Relaxed crystal structures

GaTi8N4 (I4/m), relaxed in r2SCAN:
{"group": "I4/m", "cell": {"a": 10.366, "c": 3.021}, "sites": [["Ga", "2a", 0, 0, 0], ["Ti", "8h", 0.0415, 0.3394, 0], ["Ti", "8h", 0.3161, 0.3537, 0], ["N", "8h", 0.1538, 0.6802, 0]]}

La7GaN4 (P4/mmm), relaxed in r2SCAN:
{"group": "P4/mmm", "cell": {"a": 5.203, "c": 10.305}, "sites": [["Ga", "1a", 0, 0, 0], ["La", "1c", 0.5, 0.5, 0], ["La", "4i", 0, 0.5, 0.2475], ["N", "2h", 0.5, 0.5, 0.2412], ["La", "1b", 0, 0, 0.5], ["La", "1d", 0.5, 0.5, 0.5], ["N", "2e", 0, 0.5, 0.5]]}

BaGaTh6N4 (P4/mmm), relaxed in r2SCAN:
{"group": "P4/mmm", "cell": {"a": 5.118, "c": 10.507}, "sites": [["Ga", "1a", 0, 0, 0], ["Ba", "1c", 0.5, 0.5, 0], ["Th", "4i", 0, 0.5, 0.2646], ["N", "2h", 0.5, 0.5, 0.2588], ["Th", "1b", 0, 0, 0.5], ["Th", "1d", 0.5, 0.5, 0.5], ["N", "2e", 0, 0.5, 0.5]]}

BaLaGaTaN3 (Cmcm), relaxed in r2SCAN:
{"group": "Cmcm", "cell": {"a": 4.056, "b": 30.738, "c": 4.184}, "sites": [["Ba", "4c", 0, 0.2043, 0.25], ["La", "4c", 0, 0.0818, 0.25], ["Ga", "4c", 0, 0.4821, 0.25], ["Ta", "4c", 0, 0.3584, 0.25], ["N", "4c", 0, 0.2976, 0.25], ["N", "4c", 0, 0.6277, 0.25], ["N", "4c", 0, 0.8752, 0.25]]}

BaGaThTaN3 (Cmcm), relaxed in r2SCAN:
{"group": "Cmcm", "cell": {"a": 4.09, "b": 29.347, "c": 4.139}, "sites": [["Ba", "4c", 0, 0.2026, 0.25], ["Th", "4c", 0, 0.0737, 0.25], ["Ga", "4c", 0, 0.4795, 0.25], ["Ta", "4c", 0, 0.3642, 0.25], ["N", "4c", 0, 0.3002, 0.25], ["N", "4c", 0, 0.6207, 0.25], ["N", "4c", 0, 0.8807, 0.25]]}

BaYGaTaN3 (Cmcm), relaxed in r2SCAN:
{"group": "Cmcm", "cell": {"a": 3.97, "b": 29.764, "c": 4.151}, "sites": [["Ba", "4c", 0, 0.2034, 0.25], ["Y", "4c", 0, 0.0802, 0.25], ["Ga", "4c", 0, 0.4812, 0.25], ["Ta", "4c", 0, 0.3637, 0.25], ["N", "4c", 0, 0.3005, 0.25], ["N", "4c", 0, 0.6225, 0.25], ["N", "4c", 0, 0.8823, 0.25]]}

BaLuGaTaN3 (Cmcm), relaxed in r2SCAN:
{"group": "Cmcm", "cell": {"a": 3.933, "b": 29.452, "c": 4.138}, "sites": [["Ba", "4c", 0, 0.2031, 0.25], ["Lu", "4c", 0, 0.0795, 0.25], ["Ga", "4c", 0, 0.4811, 0.25], ["Ta", "4c", 0, 0.3657, 0.25], ["N", "4c", 0, 0.3017, 0.25], ["N", "4c", 0, 0.6205, 0.25], ["N", "4c", 0, 0.8854, 0.25]]}

BaGaThTiN3 (Cmcm), relaxed in r2SCAN:
{"group": "Cmcm", "cell": {"a": 3.994, "b": 30.449, "c": 4.161}, "sites": [["Ba", "4c", 0, 0.2049, 0.25], ["Th", "4c", 0, 0.0849, 0.25], ["Ga", "4c", 0, 0.4814, 0.25], ["Ti", "4c", 0, 0.3581, 0.25], ["N", "4c", 0, 0.2992, 0.25], ["N", "4c", 0, 0.6245, 0.25], ["N", "4c", 0, 0.8791, 0.25]]}

SrGaThTaN3 (Cmcm), relaxed in r2SCAN:
{"group": "Cmcm", "cell": {"a": 4.006, "b": 29.017, "c": 4.096}, "sites": [["Sr", "4c", 0, 0.2054, 0.25], ["Th", "4c", 0, 0.0765, 0.25], ["Ga", "4c", 0, 0.4783, 0.25], ["Ta", "4c", 0, 0.3585, 0.25], ["N", "4c", 0, 0.2938, 0.25], ["N", "4c", 0, 0.6256, 0.25], ["N", "4c", 0, 0.8766, 0.25]]}

BaYGaTaN3 (P21/m), relaxed in r2SCAN:
{"group": "P2_1/m", "cell": {"a": 7.924, "b": 4.129, "c": 15.309, "beta": 97.54}, "sites": [["Ga", "2e", 0.0702, 0.25, 0.9806], ["Ga", "2e", 0.4197, 0.25, 0.9815], ["Y", "2e", 0.7899, 0.25, 0.1646], ["Y", "2e", 0.2908, 0.25, 0.1682], ["Ba", "2e", 0.8518, 0.25, 0.4076], ["Ba", "2e", 0.3517, 0.25, 0.4091], ["Ta", "2e", 0.0679, 0.75, 0.2767], ["Ta", "2e", 0.5688, 0.75, 0.2767], ["N", "2e", 0.1009, 0.75, 0.4005], ["N", "2e", 0.5987, 0.75, 0.4006], ["N", "2e", 0.0604, 0.25, 0.2485], ["N", "2e", 0.562, 0.25, 0.2485], ["N", "2e", 0.3085, 0.75, 0.2377], ["N", "2e", 0.8093, 0.75, 0.2409]]}

BaYGaTaN3 (P21/m), relaxed in PBEsol:
{"group": "P2_1/m", "cell": {"a": 7.938, "b": 4.083, "c": 15.037, "beta": 94.67}, "sites": [["Ga", "2e", 0.083, 0.25, 0.9911], ["Ga", "2e", 0.421, 0.25, 0.9689], ["Y", "2e", 0.8242, 0.25, 0.1656], ["Y", "2e", 0.3262, 0.25, 0.1686], ["Ba", "2e", 0.8606, 0.25, 0.4077], ["Ba", "2e", 0.361, 0.25, 0.409], ["Ta", "2e", 0.0904, 0.75, 0.277], ["Ta", "2e", 0.591, 0.75, 0.2761], ["N", "2e", 0.1112, 0.75, 0.4026], ["N", "2e", 0.6091, 0.75, 0.4019], ["N", "2e", 0.0854, 0.25, 0.2472], ["N", "2e", 0.5867, 0.25, 0.2473], ["N", "2e", 0.3343, 0.75, 0.2393], ["N", "2e", 0.8358, 0.75, 0.2417]]}
